Relaxed structures from a DFT study of the gas-phase addition RuO4 + CH3OH → RuO2(OHCH2O)(OH)

They can include metastable forms and fragments. Learned potentials proposed many of the starting structures.

A free molecule (1 C, 4 H, 5 O and 1 Ru atoms, singlet), relaxed in ωB97X-D3(BJ):
11
pbc="F F F"
Ru -0.635 -0.935 0.808
O -2.23 -1.347 -0.05
H -2.246 -0.846 -0.884
O -0.96 -0.011 2.134
O 0.37 -2.24 0.731
O -0.32 0.157 -0.677
C 0.974 0.731 -0.764
H 1.67 -0.002 -1.204
H 0.87 1.609 -1.426
O 1.498 1.066 0.487
H 1.008 1.818 0.845
